Relaxed structures from a DFT study of OBO adsorbed on Mo(110)

They can include metastable forms and reference structures, such as a clean host or a free molecule. Learned potentials proposed many of the starting structures, and made any amorphous part.

A slab (BMo64O2), relaxed in rev-vdW-DF2 with the first 32 atoms held:
67
Lattice="10.9074 0 0 -3.6358 10.2836 0 0 0 22.5" pbc="T T F"
Mo 0 0 6
Mo 2.727 0 6
Mo 5.454 0 6
Mo 8.181 0 6
Mo -0.909 2.571 6
Mo 1.818 2.571 6
Mo 4.545 2.571 6
Mo 7.272 2.571 6
Mo -1.818 5.142 6
Mo 0.909 5.142 6
Mo 3.636 5.142 6
Mo 6.363 5.142 6
Mo -2.727 7.713 6
Mo 0 7.713 6
Mo 2.727 7.713 6
Mo 5.454 7.713 6
Mo 0.909 1.285 8.226
Mo 3.636 1.285 8.226
Mo 6.363 1.285 8.226
Mo 9.089 1.285 8.226
Mo 0 3.856 8.226
Mo 2.727 3.856 8.226
Mo 5.454 3.856 8.226
Mo 8.181 3.856 8.226
Mo -0.909 6.427 8.226
Mo 1.818 6.427 8.226
Mo 4.545 6.427 8.226
Mo 7.272 6.427 8.226
Mo -1.818 8.998 8.226
Mo 0.909 8.998 8.226
Mo 3.636 8.998 8.226
Mo 6.363 8.998 8.226
Mo 4.569 2.607 10.421
Mo 0.911 5.139 10.441
Mo 8.157 7.692 10.439
Mo 2.729 0.001 10.48
Mo 5.45 0.013 10.467
Mo 8.18 0 10.465
Mo -0.889 2.551 10.47
Mo 1.824 2.562 10.476
Mo 7.282 2.566 10.468
Mo -1.812 5.131 10.468
Mo 6.365 5.144 10.459
Mo 3.631 5.155 10.462
Mo -0.002 7.717 10.479
Mo 2.707 7.729 10.471
Mo 5.444 7.717 10.464
Mo -3.631 10.282 10.471
Mo 6.369 1.282 12.61
Mo 9.138 1.262 12.6
Mo 3.716 1.361 12.571
Mo 0.031 3.819 12.6
Mo 2.732 3.947 12.575
Mo 5.474 3.867 12.584
Mo 8.164 3.85 12.601
Mo -0.897 6.343 12.573
Mo 1.797 6.418 12.611
Mo 4.559 6.431 12.597
Mo 7.246 6.405 12.592
Mo -1.918 8.91 12.564
Mo 3.578 9.008 12.599
Mo 6.362 8.989 12.607
Mo 0.93 1.323 12.738
Mo 0.883 8.939 12.733
B -0.593 10.245 14.156
O 2.363 1.121 14.377
O -0.603 8.929 14.423

A slab (BMo64O2), relaxed in rev-vdW-DF2 with the first 32 atoms held:
67
Lattice="10.9074 0 0 -3.6358 10.2836 0 0 0 22.5" pbc="T T F"
Mo 0 0 6
Mo 2.727 0 6
Mo 5.454 0 6
Mo 8.181 0 6
Mo -0.909 2.571 6
Mo 1.818 2.571 6
Mo 4.545 2.571 6
Mo 7.272 2.571 6
Mo -1.818 5.142 6
Mo 0.909 5.142 6
Mo 3.636 5.142 6
Mo 6.363 5.142 6
Mo -2.727 7.713 6
Mo 0 7.713 6
Mo 2.727 7.713 6
Mo 5.454 7.713 6
Mo 0.909 1.285 8.226
Mo 3.636 1.285 8.226
Mo 6.363 1.285 8.226
Mo 9.089 1.285 8.226
Mo 0 3.856 8.226
Mo 2.727 3.856 8.226
Mo 5.454 3.856 8.226
Mo 8.181 3.856 8.226
Mo -0.909 6.427 8.226
Mo 1.818 6.427 8.226
Mo 4.545 6.427 8.226
Mo 7.272 6.427 8.226
Mo -1.818 8.998 8.226
Mo 0.909 8.998 8.226
Mo 3.636 8.998 8.226
Mo 6.363 8.998 8.226
Mo 7.286 2.584 10.441
Mo 3.634 5.151 10.446
Mo -0.02 7.688 10.419
Mo 0.004 0.004 10.462
Mo 5.447 0.008 10.486
Mo 8.173 0.007 10.47
Mo -0.902 2.568 10.461
Mo 1.832 2.56 10.461
Mo 4.557 2.566 10.484
Mo 0.911 5.132 10.456
Mo 9.087 5.138 10.461
Mo 6.36 5.151 10.47
Mo 2.704 7.724 10.467
Mo 5.443 7.723 10.465
Mo 8.174 7.713 10.465
Mo -0.891 10.269 10.486
Mo 0.96 1.284 12.603
Mo 9.081 1.303 12.607
Mo 0.002 3.846 12.595
Mo 2.741 3.868 12.593
Mo 5.468 3.936 12.569
Mo 8.188 3.86 12.595
Mo -0.937 6.394 12.578
Mo 1.818 6.397 12.58
Mo 7.28 6.44 12.603
Mo 4.525 6.468 12.598
Mo -1.821 8.988 12.593
Mo 6.362 9.014 12.591
Mo 3.639 9.063 12.628
Mo 6.438 1.292 12.672
Mo 3.633 1.383 12.682
Mo 0.862 8.868 12.689
B 5.411 0.006 14.282
O 5.086 1.342 14.37
O 1.175 9.166 14.698

A slab (BMo64O2), relaxed in rev-vdW-DF2 with the first 32 atoms held:
67
Lattice="10.9074 0 0 -3.6358 10.2836 0 0 0 22.5" pbc="T T F"
Mo 0 0 6
Mo 2.727 0 6
Mo 5.454 0 6
Mo 8.181 0 6
Mo -0.909 2.571 6
Mo 1.818 2.571 6
Mo 4.545 2.571 6
Mo 7.272 2.571 6
Mo -1.818 5.142 6
Mo 0.909 5.142 6
Mo 3.636 5.142 6
Mo 6.363 5.142 6
Mo -2.727 7.713 6
Mo 0 7.713 6
Mo 2.727 7.713 6
Mo 5.454 7.713 6
Mo 0.909 1.285 8.226
Mo 3.636 1.285 8.226
Mo 6.363 1.285 8.226
Mo 9.089 1.285 8.226
Mo 0 3.856 8.226
Mo 2.727 3.856 8.226
Mo 5.454 3.856 8.226
Mo 8.181 3.856 8.226
Mo -0.909 6.427 8.226
Mo 1.818 6.427 8.226
Mo 4.545 6.427 8.226
Mo 7.272 6.427 8.226
Mo -1.818 8.998 8.226
Mo 0.909 8.998 8.226
Mo 3.636 8.998 8.226
Mo 6.363 8.998 8.226
Mo 1.801 2.544 10.419
Mo -1.808 5.143 10.446
Mo 5.461 7.731 10.441
Mo 5.456 0.005 10.463
Mo 8.176 0.006 10.461
Mo 4.525 2.582 10.486
Mo 7.256 2.581 10.461
Mo 9.989 2.57 10.456
Mo 0.927 5.124 10.468
Mo 3.646 5.139 10.486
Mo 6.354 5.152 10.484
Mo -2.718 7.713 10.47
Mo 0.013 7.706 10.466
Mo 2.735 7.708 10.47
Mo -0.906 10.278 10.465
Mo 7.269 10.281 10.461
Mo 0.887 1.248 12.578
Mo 3.628 1.279 12.593
Mo 6.344 1.333 12.603
Mo 9.079 1.284 12.595
Mo -0.028 3.847 12.58
Mo 8.187 3.873 12.594
Mo -0.865 6.422 12.598
Mo 1.878 6.453 12.628
Mo 7.342 6.467 12.569
Mo -1.808 9.011 12.603
Mo 0.924 9.002 12.591
Mo 3.655 8.996 12.607
Mo 6.363 9.006 12.595
Mo 2.622 3.769 12.688
Mo 5.546 3.887 12.682
Mo 4.525 6.5 12.672
B 3.656 5.104 14.281
O 5.024 5.242 14.371
O 2.794 4.166 14.698
